Relaxed crystal structures

YZnGe (P63/mmc), relaxed in revTPSS:
{"group": "P6_3/mmc", "cell": {"a": 4.191, "c": 15.459}, "sites": [["Y", "2a", 0, 0, 0], ["Y", "2b", 0, 0, 0.25], ["Zn", "4f", "1/3", "2/3", 0.145], ["Ge", "4f", "1/3", "2/3", 0.6154]]}

LaZnGe (P63/mmc), relaxed in r2SCAN:
{"group": "P6_3/mmc", "cell": {"a": 4.303, "c": 17.29}, "sites": [["La", "2a", 0, 0, 0], ["La", "2b", 0, 0, 0.25], ["Zn", "4f", "1/3", "2/3", 0.1397], ["Ge", "4f", "1/3", "2/3", 0.6172]]}

TbZnGe (P63/mmc), relaxed in r2SCAN:
{"group": "P6_3/mmc", "cell": {"a": 4.192, "c": 15.898}, "sites": [["Tb", "2a", 0, 0, 0], ["Tb", "2b", 0, 0, 0.25], ["Zn", "4f", "1/3", "2/3", 0.146], ["Ge", "4f", "1/3", "2/3", 0.6148]]}
